Relaxed structures: amorphous SiO2/HfO2 with an oxide layer of 50% Ba and 50% Zr

Each slab has the added oxide between SiO2 below and HfO2 above. Learned potentials melted, quenched and relaxed it. DFT then relaxed only its middle, for up to 12 steps.

A slab (Ba4Hf24O108Si24Zr4), relaxed in r2SCAN:
164
Lattice="10.5 0 0 0 10.5 0 0 0 29" pbc="T T F"
O 1.267 0.123 5.083
O 0.49 7.967 5.187
O 6.557 0.323 5.277
O 2.345 2.781 5.255
O 9.202 10.196 5.324
O 3.813 0.568 5.395
O 9.549 5.747 5.575
Si 2.338 1.19 5.712
O 1.743 5.409 5.74
O 5.148 8.707 5.684
Si 0.176 9.542 5.655
O 7.135 4.186 5.901
Si 5.132 10.328 5.94
O 4.388 4.452 5.968
Si 0.481 6.482 5.973
O 7.004 6.656 5.996
Si 2.765 4.144 6.11
Si 7.849 10.387 6.208
Si 8.097 5.47 6.276
Si 6.256 7.944 6.615
Si 5.749 4.013 6.791
O 7.51 8.94 6.879
O 1.971 1.234 7.296
O 5.652 2.505 7.345
O 0.181 9.492 7.269
O 7.8 0.941 7.47
O 0.517 6.892 7.547
O 5.297 0.058 7.566
O 2.685 3.723 7.68
O 8.501 5.274 7.852
O 5.387 7.601 7.946
Si 6.307 1.23 8.117
O 5.978 4.854 8.182
Si 0.326 8.301 8.337
Si 2.272 2.344 8.425
Si 7.331 5.284 8.956
O 0.874 2.471 9.242
O 1.7 8.296 9.255
O 3.4 1.744 9.441
O 9.615 8.375 9.358
O 7.007 6.744 9.531
Si 5.573 7.544 9.563
O 6.431 1.478 9.711
O 10.37 4.797 10.005
O 4.046 7.201 10.038
O 7.646 4.427 10.284
Si 0.628 3.543 10.433
Si 2.837 8.249 10.394
O 3.495 9.733 10.366
Si 3.419 0.772 10.757
O 6.042 8.573 10.792
Ba 8.516 10.13 10.859
Si 6.049 1.999 11.261
O 2.068 3.64 11.267
Ba 10.114 6.774 11.304
O 4.718 1.172 11.65
O 5.644 3.562 11.575
O 2.112 1.014 11.681
Si 6.874 4.644 11.718
O 0.006 2.633 11.818
O 2.154 7.894 11.82
O 6.275 6.125 11.897
O 7.347 1.727 12.138
Si 6.526 7.742 12.176
Si 1.665 2.44 12.318
O 8.071 8.057 12.383
O 7.941 4.284 12.881
O 9.457 0.561 13.188
Zr 9.033 2.567 13.385
Si 2.027 7.458 13.466
O 5.594 8.033 13.481
O 0.66 6.67 13.607
O 2.026 2.604 13.825
O 3.366 6.587 13.78
O 7.187 10.241 14.335
O 2.048 8.802 14.383
Si 4.796 6.916 14.488
Si 8.79 10.314 14.504
Ba 4.772 3.225 14.616
O 10.048 3.597 14.654
O 5.702 5.631 14.676
Ba 8.645 6.409 14.678
O 9.689 9.014 14.771
O 9.111 0.99 15.614
O 4.734 0.713 15.763
Zr 1.252 2.933 15.789
O 4.548 7.931 15.765
Zr 5.979 9.53 15.813
Zr 0.913 9.665 15.761
O 2.78 4.155 15.907
O 1.733 0.949 15.961
O 7.496 8.138 16.269
O 4.842 2.819 17.412
O 10.257 2.867 17.387
O 2.017 9.118 17.386
O 9.942 9.587 17.449
O 7.117 10.296 17.449
Hf 3.779 1.044 17.51
O 9.987 6.144 17.459
O 7.667 2.748 17.629
O 4.765 6.028 17.612
Hf 8.777 0.99 17.738
O 2.322 2.604 17.739
O 7.563 5.959 17.724
O 2.264 6.169 17.673
O 4.634 9.595 17.685
Hf 8.732 7.793 17.849
Hf 3.51 4.437 17.905
Hf 3.648 7.749 17.863
Hf 8.879 4.408 18.079
Hf 6.188 2.68 19.102
Hf 6.122 6.078 19.136
Hf 0.918 6.194 19.137
Hf 0.924 9.603 19.125
O 10.24 0.917 19.174
O 4.996 1.014 19.216
Hf 0.96 2.579 19.188
Hf 6.094 9.747 19.182
O 5.078 7.852 19.346
O 10.286 7.889 19.347
O 5.038 4.346 19.427
O 2.264 0.753 19.498
O 10.3 4.409 19.457
O 7.575 8.053 19.459
O 7.57 0.917 19.596
O 7.582 4.344 19.648
O 2.308 4.392 19.585
O 2.351 7.92 19.598
O 6.423 6.143 21.242
O 6.426 9.639 21.25
O 1.179 2.643 21.251
O 6.426 2.649 21.256
O 1.171 6.147 21.255
O 1.173 9.638 21.257
O 8.952 2.646 21.445
O 3.697 6.143 21.443
O 3.701 9.641 21.445
O 3.704 2.641 21.45
O 8.95 6.146 21.454
O 8.951 9.646 21.458
Hf 2.588 0.891 21.736
Hf 7.839 0.895 21.74
Hf 2.587 4.392 21.734
Hf 7.836 4.396 21.735
Hf 2.583 7.892 21.739
Hf 7.838 7.894 21.735
Hf 5.172 2.643 22.839
Hf 10.423 2.645 22.834
Hf 5.173 6.142 22.826
Hf 10.421 6.144 22.842
Hf 5.172 9.64 22.832
Hf 10.424 9.644 22.844
O 1.217 0.894 23.207
O 6.465 0.892 23.208
O 1.216 4.396 23.207
O 6.466 4.399 23.207
O 1.215 7.895 23.217
O 6.465 7.889 23.203
O 4.026 0.89 23.263
O 9.277 0.901 23.268
O 4.025 4.394 23.26
O 9.274 4.393 23.264
O 4.025 7.892 23.259
O 9.273 7.895 23.269

A slab (Ba4Hf24O108Si24Zr4), relaxed in r2SCAN:
164
Lattice="10.5 0 0 0 10.5 0 0 0 30" pbc="T T F"
O 7.506 3.908 5.396
O 5.923 6.235 5.586
O 10.264 2.8 5.673
Si 8.931 3.667 6.182
O 4.933 3.802 6.229
Si 6.281 4.722 6.157
O 3.517 6.931 6.215
O 5.306 8.948 6.228
O 1.143 0.468 6.303
O 2.437 2.69 6.31
O 4.754 1.205 6.521
O 9.44 5.187 6.492
Si 5.055 7.336 6.451
Si 0.943 2.064 6.589
O 1.452 8.335 6.71
Si 3.985 2.627 6.858
O 1.377 5.684 7.035
Si 2.263 7.018 7.218
Si 4.836 10.209 7.186
Si 1.723 9.815 7.288
O 8.547 2.899 7.565
O 6.855 5.044 7.646
O 3.308 9.922 7.614
Si 10.419 5.594 7.713
O 5.298 7.05 8.039
O 0.447 2.175 8.158
O 3.798 2.827 8.463
O 10.167 6.987 8.49
O 5.816 10.239 8.492
Si 6.586 6.3 8.631
Si 9.658 3 8.743
O 7.691 7.498 8.696
O 1.031 9.946 8.71
O 2.628 7.058 8.798
O 10.247 4.505 8.896
Si 9.046 7.49 9.575
Si 3.982 2.627 10.049
O 6.06 5.751 10.031
O 9.498 8.972 9.989
Si 5.627 0.122 10.075
Si 0.549 9.405 10.128
O 9.38 2.379 10.18
O 4.283 1.051 10.31
Si 2.555 7.101 10.401
O 6.996 0.867 10.527
O 5.32 3.363 10.611
O 2.599 3.081 10.818
O 2.005 5.652 10.828
O 1.443 8.215 10.753
O 8.806 6.63 10.913
O 5.396 9.409 11.087
O 0.621 0.06 11.236
O 3.906 7.43 11.201
Si 5.837 4.753 11.276
Si 1.742 4.278 11.579
Si 9.677 2.793 11.718
O 0.104 4.12 11.697
Si 7.48 1.063 12.065
O 7.243 4.897 12.069
Si 5.113 8.139 12.053
O 6.558 7.409 12.181
O 8.189 2.536 12.33
O 4.65 5.161 12.29
Si 7.873 6.417 12.266
O 8.687 10.498 12.448
Si 10.299 0.252 12.634
O 0.072 1.878 12.74
O 6.219 0.903 13.018
O 2.264 4.287 13.107
Si 3.864 4.472 13.54
Ba 2.946 0.707 13.554
O 8.679 6.604 13.614
O 4.634 8.471 13.577
O 4.389 3.001 13.839
O 0.419 9.991 13.855
O 3.777 5.618 14.686
Zr 6.069 1.835 14.804
O 6.901 3.607 15.04
Ba 9.588 4.398 15.121
Ba 8.837 8.835 15.052
Hf 4.813 7.587 15.486
O 7.462 0.651 15.623
O 4.407 0.964 15.58
O 6.215 6.315 15.899
O 0.88 6.161 16.146
O 9.754 1.882 16.174
O 2.12 2.354 16.379
Hf 2.698 5.394 16.47
O 3.205 7.267 16.632
O 1.086 9.562 16.585
O 4.272 4.054 16.799
Hf 6.279 4.5 16.754
O 5.378 8.842 16.839
Zr 0.728 0.98 17.022
Zr 3.939 2.003 17.221
O 8.201 3.776 17.225
Hf 8.018 1.61 17.327
O 6.018 2.335 17.308
Zr 0.985 7.795 17.485
O 9.514 8.071 17.811
O 0.063 4.62 18.175
O 3.638 0.183 18.302
O 9.575 0.383 18.286
O 6.985 10.437 18.362
O 2.675 5.36 18.495
O 6.663 5.141 18.665
Hf 5.253 9.338 18.755
O 1.163 1.703 18.903
Hf 8.838 4.266 19.13
Hf 8.464 9.294 19.071
Hf 1.478 3.836 19.315
O 1.73 7.853 19.302
O 8.227 2.34 19.362
O 3.401 2.643 19.4
O 6.965 8.123 19.542
O 4.579 7.613 19.608
Hf 2.912 0.821 20.138
Hf 6.332 6.352 20.245
Hf 2.941 6.546 20.202
Hf 10.011 1.298 20.271
Ba 5.891 2.677 20.342
O 10.295 3.267 20.323
O 4.678 10.489 20.636
O 8.063 5.273 20.728
O 8.61 10.342 20.741
O 1.16 0.103 20.798
O 1.552 5.148 20.784
O 4.705 5.271 20.771
O 2.989 1.299 22.424
O 6.49 1.303 22.424
O 9.991 1.298 22.426
O 2.988 6.547 22.409
O 9.992 6.547 22.412
O 6.486 6.551 22.408
O 2.989 4.017 22.609
O 6.491 4.022 22.611
O 9.993 4.017 22.607
O 2.989 9.272 22.616
O 6.491 9.276 22.619
O 9.989 9.272 22.616
Hf 1.242 5.134 22.89
Hf 4.739 5.133 22.89
Hf 8.243 5.134 22.888
Hf 1.24 10.386 22.907
Hf 4.74 10.386 22.907
Hf 8.241 10.387 22.909
Hf 2.99 2.549 24.007
Hf 6.491 2.551 24.006
Hf 9.992 2.552 24.006
Hf 2.988 7.793 23.998
Hf 6.489 7.794 23.998
Hf 9.989 7.795 23.999
O 1.243 1.252 24.383
O 4.741 1.252 24.382
O 8.241 1.254 24.384
O 1.24 3.696 24.425
O 4.739 3.695 24.423
O 8.243 3.696 24.421
O 1.243 6.498 24.367
O 4.738 6.497 24.366
O 8.238 6.499 24.361
O 1.238 8.939 24.429
O 4.738 8.938 24.427
O 8.24 8.94 24.431

A slab (Ba4Hf24O108Si24Zr4), relaxed in r2SCAN:
164
Lattice="10.5 0 0 0 10.5 0 0 0 30" pbc="T T F"
O 0.204 5.249 5.489
O 2.096 7.242 5.622
O 9.776 2.42 5.744
O 10 7.893 5.845
O 7.37 8.236 5.827
O 7.091 1.838 5.889
O 4.869 7.239 5.958
O 8.949 10.359 5.953
Si 0.604 6.722 6.11
Si 10.411 3.842 6.326
Si 8.625 1.405 6.376
Si 8.78 8.806 6.426
O 4.255 3.054 6.494
Si 3.409 7.758 6.467
O 3.461 9.398 6.492
Si 6.324 7.329 6.68
Si 5.748 2.313 6.777
O 1.421 3.504 6.909
O 7.015 5.874 6.869
O 9.135 4.276 7.239
O 5.224 0.851 7.298
Si 2.862 2.906 7.416
Si 3.783 0.12 7.523
O 2.651 1.291 7.485
O 6.499 3.457 7.649
Si 7.624 4.631 7.693
O 0.657 6.54 7.727
O 3.221 7.095 7.945
O 8.755 1.414 8.019
O 6.136 8.044 8.143
O 8.639 8.682 8.074
Si 1.826 6.92 8.768
O 3.176 3.6 8.874
Si 7.291 8.768 9.034
O 3.758 9.966 8.984
O 7.843 4.937 9.257
O 7.026 10.352 9.281
Si 8.107 1.11 9.463
O 1.311 0.337 9.585
O 1.702 8.282 9.643
O 1.838 5.617 9.781
Si 2.434 9.709 9.899
O 0.858 2.957 10.039
O 7.355 2.394 10.079
Si 2.182 4.037 10.117
O 9.442 0.958 10.452
Si 0.533 1.431 10.481
Si 7.494 4.031 10.56
O 7.181 8.184 10.562
O 8.896 4.214 11.358
O 6.195 4.251 11.393
O 2.958 9.953 11.405
O 2.873 3.723 11.506
Ba 5.185 2.039 11.744
O 0.996 1.117 12.046
Si 6.67 8.801 12.032
O 6.775 10.39 12.063
O 5.193 8.326 12.588
O 0.031 5.848 12.712
Si 2.096 10.469 12.704
Si 9.448 4.648 12.788
Ba 9.055 0.256 13.198
O 7.731 8.244 13.169
O 1.14 9.246 13.167
O 9.871 3.263 13.534
O 3.136 6.955 13.519
O 3.051 0.797 13.687
Ba 1.95 3.273 13.761
O 8.176 5.08 13.807
Zr 1.147 7.205 13.823
Si 4.57 7.58 13.903
O 6.929 2.077 14.104
O 5.778 6.698 14.541
Zr 7.772 6.86 14.628
O 9.747 7.71 14.82
O 1.31 5.497 15.005
Zr 8.224 3.212 15.069
O 4.217 8.622 15.194
Ba 5.378 0.723 15.623
O 9.325 1.547 15.59
O 1.606 8.212 15.715
O 9.611 4.41 16.131
Si 0.588 4.943 16.336
Si 3.071 8.45 16.381
O 8.069 6.941 16.688
Zr 10.153 8.07 16.738
O 7.081 3.044 16.767
O 7.712 10.219 16.793
Si 9.113 0.604 16.851
O 1.594 3.743 16.886
O 10.354 10.075 16.913
O 3.102 9.905 17.153
O 0.585 6.316 17.302
O 3.317 7.291 17.494
O 8.814 1.322 18.343
O 8.578 4.787 18.643
O 6.124 5.027 18.647
Hf 7.612 6.6 18.632
O 8.929 8.389 18.553
O 6.21 1.201 18.721
O 0.845 1.376 18.66
Hf 7.276 3.21 18.68
O 6.279 8.343 18.707
Hf 1.888 3.158 18.772
O 1.136 8.435 18.75
Hf 2.081 6.459 18.913
Hf 7.482 10.015 18.89
Hf 2.123 10.316 18.853
O 3.341 1.715 19.104
O 3.293 4.587 19.146
O 0.786 4.819 19.1
O 3.723 9.888 20.032
Hf 4.907 1.203 20.207
Hf 10.007 1.369 20.223
Hf 4.902 5.057 20.202
O 3.682 6.825 20.195
Hf 10.159 8.373 20.237
Hf 9.78 4.785 20.303
O 8.899 6.652 20.31
Hf 4.988 8.316 20.263
O 8.718 2.969 20.355
O 8.879 10.133 20.378
O 5.789 3.126 20.523
O 0.881 2.972 20.717
O 6.205 6.625 20.724
O 0.956 6.746 20.716
O 6.197 10.076 20.711
O 0.931 10.163 20.682
O 4.987 1.36 22.358
O 10.238 1.362 22.357
O 4.987 4.861 22.36
O 10.238 4.86 22.354
O 4.987 8.36 22.356
O 10.236 8.366 22.356
O 2.265 8.366 22.549
O 2.266 1.365 22.551
O 7.516 1.358 22.557
O 2.266 4.864 22.553
O 7.514 4.857 22.553
O 7.515 8.362 22.555
Hf 1.152 3.114 22.84
Hf 6.4 3.108 22.843
Hf 1.151 6.615 22.837
Hf 6.401 6.609 22.842
Hf 1.148 10.115 22.837
Hf 6.401 10.11 22.843
Hf 3.735 1.362 23.943
Hf 8.988 1.359 23.945
Hf 3.737 4.862 23.944
Hf 8.988 4.859 23.94
Hf 3.735 8.363 23.94
Hf 8.988 8.362 23.943
O 5.032 3.11 24.317
O 10.283 3.113 24.313
O 5.034 6.614 24.316
O 10.284 6.614 24.31
O 5.026 10.11 24.31
O 10.279 10.115 24.312
O 2.59 3.114 24.369
O 7.841 3.111 24.37
O 2.591 6.615 24.364
O 7.843 6.609 24.365
O 2.584 10.114 24.367
O 7.836 10.111 24.375

A slab (Ba4Hf24O108Si24Zr4), relaxed in r2SCAN:
164
Lattice="10.5 0 0 0 10.5 0 0 0 29" pbc="T T F"
O 7.592 0.254 5.017
O 5.003 0.852 5.007
O 8.409 8.034 5.022
O 10.147 10.115 5.243
O 2.281 0.068 5.293
O 7.334 5.437 5.394
O 4.732 4.597 5.457
Si 8.635 9.6 5.544
O 6.743 2.852 5.562
Si 6.46 1.243 5.677
O 2.041 4.934 5.73
Si 3.574 0.929 5.805
O 3.147 2.494 5.76
O 9.927 5.965 5.827
Si 8.407 6.592 5.852
Si 6.264 4.363 6.012
Si 3.355 4.049 6.145
Si 0.918 10.482 6.191
Si 0.693 5.272 6.598
O 0.814 1.424 6.914
O 8.428 9.501 7.153
O 3.861 0.274 7.281
O 6.341 0.931 7.269
O 0.218 3.897 7.263
O 7.872 6.981 7.344
O 0.94 9.397 7.395
O 5.873 8.886 7.46
O 6.105 4.55 7.644
O 3.555 4.084 7.771
O 1.153 6.205 7.826
Si 7.405 8.448 7.849
Si 5.293 10.36 7.922
Si 0.314 2.493 8.004
O 9.287 2.164 8.397
Si 4.897 4.13 8.684
Si 0.608 9.454 8.985
O 1.277 2.498 9.317
Si 1.083 6.596 9.388
O 5.292 0.133 9.477
O 5.41 2.787 9.469
O 0.254 7.974 9.457
O 7.526 8.496 9.457
O 9.843 10.374 9.454
O 1.964 10.035 9.667
Si 9.12 1.275 9.758
O 2.616 6.82 9.826
O 4.687 5.17 9.913
O 5.108 7.73 9.924
O 7.565 1.375 10.139
Si 5.942 1.428 10.181
O 0.304 5.564 10.357
Si 4.079 6.614 10.477
Si 6.541 8.015 10.69
Si 1.043 2.396 10.937
O 9.923 1.999 11.011
Ba 7.607 4.414 11.173
Si 2.163 10.137 11.272
O 6.989 6.762 11.524
O 1.9 1.213 11.659
O 5.511 1.248 11.708
O 1.43 3.724 11.732
O 6.336 9.28 11.696
O 3.683 9.794 11.755
Si 0.501 5.096 11.957
O 1.25 9.086 12.018
O 3.922 6.821 12.072
Si 5.193 10.235 12.284
O 9.618 4.605 12.523
O 1.246 6.24 12.807
Zr 2.443 7.803 13.179
O 4.306 2.558 13.669
O 7.011 3.847 13.765
O 5.002 10.195 13.847
Ba 9.322 2.515 14.197
Ba 5.771 6.336 14.294
Zr 3.22 1.129 14.401
O 2.166 9.804 14.556
O 3.1 7.037 14.817
O 1.677 2.219 15.035
Zr 5.815 2.841 14.953
O 7.187 1.273 15.066
O 0.4 4.504 15.204
O 6.813 8.426 15.219
O 0.662 8.099 15.585
Hf 6.237 10.151 15.764
O 4.416 1.029 15.919
O 5.164 4.424 15.912
Zr 1.481 6.212 15.927
Si 1.208 9.624 15.916
O 10.483 0.209 16.003
Si 1.341 3.434 16.035
O 2.544 4.46 16.422
Ba 8.841 7.851 16.779
O 0.394 2.933 17.287
O 2.159 9.656 17.309
O 5.041 9.581 17.442
O 7.607 10.19 17.369
O 0.109 5.918 17.488
O 5.533 2.479 17.615
O 7.836 5.693 17.628
O 2.475 6.742 17.578
O 8.315 2.652 17.686
Hf 9.459 0.802 17.806
O 2.985 2.512 17.799
Hf 4.34 4.224 17.771
O 5.064 6.211 17.816
Hf 4.194 0.92 18.095
Hf 9.327 4.401 18.102
Hf 4.082 7.908 18.107
O 10.02 9.491 18.243
O 0.389 1.091 19.217
Hf 6.867 2.561 19.21
Hf 1.594 2.71 19.245
Hf 6.686 6.148 19.23
O 5.688 4.287 19.348
Hf 1.377 6.154 19.256
Hf 1.205 9.54 19.301
Hf 6.88 9.586 19.27
O 5.652 0.806 19.471
O 0.323 4.336 19.509
O 2.916 4.484 19.522
O 5.571 7.988 19.456
O 8.016 7.87 19.579
O 2.891 0.759 19.653
O 8.206 0.836 19.652
O 8.168 4.332 19.746
O 0.424 7.748 19.712
O 2.917 8.053 19.68
O 1.784 2.624 21.331
O 7.033 2.628 21.341
O 1.781 6.128 21.335
O 7.029 6.13 21.347
O 1.78 9.619 21.331
O 7.027 9.623 21.343
O 4.313 2.623 21.532
O 9.56 2.625 21.536
O 4.312 6.124 21.529
O 9.558 6.125 21.535
O 4.309 9.621 21.537
O 9.556 9.621 21.54
Hf 3.2 0.872 21.814
Hf 8.448 0.873 21.825
Hf 3.198 4.373 21.813
Hf 8.445 4.374 21.828
Hf 3.195 7.872 21.816
Hf 8.442 7.873 21.83
Hf 0.538 2.621 22.919
Hf 5.783 2.622 22.925
Hf 0.532 6.122 22.921
Hf 5.777 6.122 22.928
Hf 0.536 9.619 22.92
Hf 5.781 9.621 22.928
O 1.831 0.87 23.284
O 4.636 0.874 23.348
O 7.078 0.875 23.296
O 9.891 0.873 23.348
O 1.831 4.369 23.288
O 4.634 4.375 23.345
O 7.077 4.37 23.303
O 9.89 4.375 23.35
O 1.831 7.875 23.294
O 4.634 7.869 23.348
O 7.077 7.877 23.308
O 9.889 7.87 23.352

A slab (Ba4Hf24O108Si24Zr4), relaxed in r2SCAN:
164
Lattice="10.5 0 0 0 10.5 0 0 0 30" pbc="T T F"
O 1.678 7.81 5.489
O 2.26 10.498 5.722
O 1.025 2.388 5.932
O 1.518 5.007 5.987
O 9.948 6.637 5.954
O 4.038 8.484 6.141
Si 2.509 8.99 6.247
O 7.526 5.428 6.26
Si 1.042 6.544 6.271
Si 2.102 1.363 6.597
O 3.497 2.172 6.587
O 5.216 6.1 6.622
O 5.687 0.768 6.747
O 5.747 3.474 6.662
Si 0.705 3.779 6.707
O 9.637 4.157 6.68
Si 9.001 5.64 6.809
Si 6.244 4.941 7.108
Si 4.938 7.596 7.15
Si 4.978 2.168 7.202
O 6.199 8.6 7.422
O 2.074 9.091 7.8
O 1.365 6.654 7.87
Si 6.011 10.142 7.888
O 1.629 1.094 8.146
O 0.963 3.523 8.309
O 8.922 6.267 8.301
O 4.189 7.248 8.518
O 7.383 0.137 8.556
O 9.574 1.588 8.605
O 6.573 4.87 8.715
O 4.911 2.234 8.845
Si 1.471 7.997 8.795
Si 0.591 2.062 8.949
O 4.709 10.22 8.914
O 10.448 8.305 9.222
Si 8.236 1.189 9.424
O 7.455 2.557 9.506
Si 9.17 7.319 9.539
Si 4.496 1.01 9.895
O 7.729 8.024 9.949
Si 7.042 4.004 9.973
Si 3.945 7.35 10.083
O 2.398 7.889 10.159
O 0.775 2.035 10.567
O 8.273 4.685 10.691
O 5.1 8.284 10.723
O 3.195 0.89 10.755
O 4.055 5.928 10.826
O 8.645 0.588 10.907
O 5.773 0.955 10.937
O 5.798 3.881 10.966
O 9.693 6.746 10.954
Si 6.661 8.135 11.164
O 0.332 4.507 11.316
Si 9.418 5.304 11.642
Si 4.639 4.689 11.668
Si 0.375 2.997 11.807
O 3.453 3.651 11.966
O 6.734 6.859 12.136
O 6.876 9.386 12.17
Si 6.132 0.312 12.337
O 9.425 2.573 12.364
Si 8.802 1.091 12.469
Ba 2.168 10.424 12.693
O 7.262 1.257 13.081
O 1.37 2.777 13.098
O 5.203 5.089 13.145
O 9.153 5.332 13.172
Si 2.725 3.661 13.404
O 9.702 0.222 13.478
O 4.967 0.312 13.46
Si 5.919 6.505 13.495
O 2.476 5.137 13.967
O 4.724 7.46 14.017
O 3.51 2.759 14.507
O 6.952 6.414 14.72
Zr 5.321 1.918 14.788
Ba 9.949 6.8 14.816
O 2.344 8.368 14.865
O 6.54 3.371 15.205
Zr 3.204 6.563 15.273
O 8.657 8.85 15.54
Zr 9.532 0.004 15.664
O 1.124 0.395 15.724
Ba 6.223 9.022 15.886
Zr 6.722 5.028 16.154
O 4.88 0.918 16.334
O 8.088 1.12 16.267
O 1.536 5.776 16.307
O 4.791 5.8 16.424
Ba 1.371 2.97 16.553
Hf 2.095 9.394 16.559
O 8.505 5.775 16.765
O 0.572 8.346 17.154
O 3.263 7.66 17.322
O 9.688 2.822 18.029
O 9.756 10.488 17.996
O 3.354 2.701 18.102
Hf 1.337 6.661 18.081
O 3.161 10.299 18.098
O 6.446 2.492 18.18
O 6.512 7.643 18.231
Hf 8.224 1.369 18.345
O 6.474 5.142 18.288
O 6.508 10.395 18.271
Hf 4.783 1.272 18.447
Hf 4.728 6.463 18.503
Hf 8.206 6.404 18.615
O 2.853 5.526 18.818
O 10.245 5.681 18.832
O 8.583 8.102 19.613
Hf 9.864 3.834 19.731
O 1.358 8.07 19.654
Hf 6.576 9.129 19.739
Hf 10.137 9.479 19.681
Hf 6.49 3.737 19.85
Hf 3.195 3.779 19.796
O 4.608 8.017 19.808
Hf 2.99 9.309 19.852
O 1.266 3.466 19.994
O 8.205 2.655 20.084
O 4.777 0.02 20.219
O 8.306 0.037 20.206
O 4.836 2.601 20.167
O 4.87 5.225 20.236
O 1.298 0.059 20.298
O 8.168 5.217 20.256
O 3.034 4.144 21.923
O 6.536 4.144 21.924
O 10.036 4.146 21.926
O 3.036 9.394 21.912
O 6.533 9.397 21.913
O 10.036 9.4 21.911
O 3.035 1.421 22.107
O 6.535 1.421 22.11
O 10.035 1.425 22.108
O 3.036 6.668 22.118
O 6.536 6.669 22.116
O 10.036 6.671 22.106
Hf 1.284 0.306 22.394
Hf 4.784 0.305 22.392
Hf 8.285 0.308 22.393
Hf 1.284 5.554 22.407
Hf 4.785 5.554 22.408
Hf 8.286 5.554 22.408
Hf 3.035 2.887 23.502
Hf 6.535 2.887 23.505
Hf 10.036 2.887 23.506
Hf 3.036 8.143 23.499
Hf 6.536 8.143 23.499
Hf 10.036 8.142 23.493
O 1.285 1.737 23.925
O 4.784 1.738 23.923
O 8.285 1.738 23.927
O 1.286 4.18 23.879
O 4.784 4.18 23.877
O 8.284 4.18 23.881
O 1.281 6.993 23.928
O 4.786 6.993 23.931
O 8.289 6.994 23.928
O 1.284 9.433 23.865
O 4.783 9.434 23.866
O 8.282 9.433 23.862

A slab (Ba4Hf24O108Si24Zr4), relaxed in r2SCAN:
164
Lattice="10.5 0 0 0 10.5 0 0 0 30" pbc="T T F"
O 0.426 2.668 5.496
O 3.056 2.138 5.618
O 5.72 2.302 5.561
O 8.345 2.953 5.648
O 6.562 4.777 6.127
Si 6.883 3.196 6.256
Si 4.426 1.811 6.409
Si 9.728 3.36 6.356
Si 1.737 2.535 6.452
O 10.031 4.957 6.482
O 4.343 6.039 6.451
O 3.531 8.483 6.529
O 1.696 6.511 6.63
O 4.562 0.267 6.785
Si 3.181 6.99 7.031
O 1.871 3.975 7.22
Si 5.746 5.693 7.175
Si 0.891 5.282 7.322
O 1.403 1.349 7.528
O 6.633 6.939 7.663
Si 4.098 9.515 7.652
O 4.299 2.592 7.832
O 6.863 2.815 7.851
O 9.836 2.84 7.911
O 9.449 0.381 8.386
Si 0.095 1.511 8.483
O 5.412 4.876 8.537
O 5.341 8.984 8.541
Si 5.512 3.273 8.651
O 3.284 7.019 8.666
O 7.892 8.933 8.713
O 2.936 9.624 8.804
O 0.522 5.616 8.86
Si 6.588 8.017 8.868
Si 8.337 10.308 9.389
O 7.011 0.698 9.593
Ba 8.837 5.045 9.64
Si 2.638 8.22 9.572
O 0.607 1.715 10.009
O 1.074 8.091 9.963
O 5.689 2.815 10.2
O 6.61 7.317 10.323
O 8.353 2.838 10.45
Si 7.053 1.981 10.627
O 8.956 10.107 10.884
O 3.468 8.265 10.96
Si 0.577 7.516 11.389
O 4.202 0.413 11.498
O 9.561 6.907 11.529
Si 0.671 2.169 11.562
O 0.794 3.779 11.672
O 1.541 6.341 11.896
Si 6.179 7.328 11.897
Si 4.109 9.344 11.945
O 7.248 1.24 12.139
O 5.217 6.076 12.075
Si 8.718 0.527 12.208
O 1.946 1.53 12.34
O 9.92 1.581 12.412
O 5.54 8.745 12.353
O 0.59 8.812 12.38
O 3.219 4.485 12.514
Si 1.645 4.858 12.554
Si 3.305 0.855 12.829
O 7.413 7.292 12.918
Si 8.868 6.554 13.022
O 8.737 5.045 13.332
Si 4.417 5.303 13.257
O 3.188 9.702 13.269
O 8.879 9.998 13.488
Si 10.216 9.031 13.715
O 4.042 1.552 14.036
O 1.126 4.937 14.071
O 9.602 7.567 14.132
O 5.33 4.346 14.161
O 3.846 6.285 14.435
O 0.635 9.638 14.862
Ba 7.761 3.627 15.172
O 10.496 2.542 15.468
Ba 7.339 8.885 15.75
Ba 2.795 8.241 15.781
Zr 0.96 4.312 15.93
Zr 4.18 1.645 16.05
O 2.803 3.278 16.01
Zr 4.343 4.794 16.019
Zr 0.455 0.797 16.125
O 5.445 3.091 16.36
O 5.584 0.161 16.522
O 9.626 5.122 16.489
O 2.436 0.394 16.564
O 9.209 0.029 16.662
O 2.302 5.764 16.732
O 5.903 5.881 16.737
O 0.488 1.395 18.231
O 4.061 1.583 18.294
O 0.755 4.098 18.309
O 0.786 9.409 18.343
O 7.583 1.42 18.43
O 7.554 4.165 18.403
O 4.125 4.357 18.432
Hf 9.358 5.275 18.424
O 4.062 6.813 18.45
O 7.428 9.396 18.358
O 4.029 9.522 18.468
Hf 5.795 0.321 18.577
Hf 9.209 0.225 18.668
Hf 2.385 0.301 18.684
Hf 5.92 5.593 18.719
Hf 2.356 5.611 18.796
O 7.942 6.695 18.814
O 0.324 6.62 18.9
Hf 0.576 2.846 19.914
Hf 7.563 2.845 19.932
Hf 4.1 2.944 19.909
Hf 4.094 8.158 19.946
Hf 7.436 8.23 19.981
Hf 0.734 8.252 19.954
O 2.318 1.774 20.102
O 5.782 1.768 20.114
O 9.364 1.682 20.17
O 5.825 7.027 20.195
O 9.405 4.259 20.328
O 2.375 7.059 20.256
O 9.33 9.256 20.282
O 2.341 4.281 20.41
O 5.856 4.269 20.408
O 2.344 9.576 20.421
O 5.834 9.564 20.378
O 0.595 3.122 22.074
O 4.097 3.122 22.071
O 7.605 3.12 22.075
O 0.595 8.373 22.064
O 4.096 8.374 22.064
O 7.6 8.369 22.066
O 0.595 0.4 22.258
O 4.099 0.4 22.26
O 7.598 0.397 22.256
O 0.593 5.647 22.266
O 4.094 5.646 22.268
O 7.597 5.646 22.267
Hf 2.345 9.786 22.544
Hf 5.847 9.783 22.548
Hf 9.346 9.78 22.544
Hf 2.342 4.532 22.557
Hf 5.845 4.534 22.558
Hf 9.345 4.529 22.561
Hf 0.595 1.865 23.654
Hf 4.098 1.869 23.653
Hf 7.598 1.862 23.654
Hf 0.594 7.121 23.65
Hf 4.093 7.122 23.651
Hf 7.596 7.119 23.653
O 2.347 3.159 24.028
O 5.845 3.16 24.028
O 9.346 3.157 24.036
O 2.342 8.413 24.017
O 5.842 8.414 24.023
O 9.345 8.412 24.022
O 2.345 0.718 24.073
O 5.85 0.718 24.076
O 9.344 0.713 24.074
O 2.342 5.972 24.081
O 5.845 5.974 24.08
O 9.343 5.97 24.084
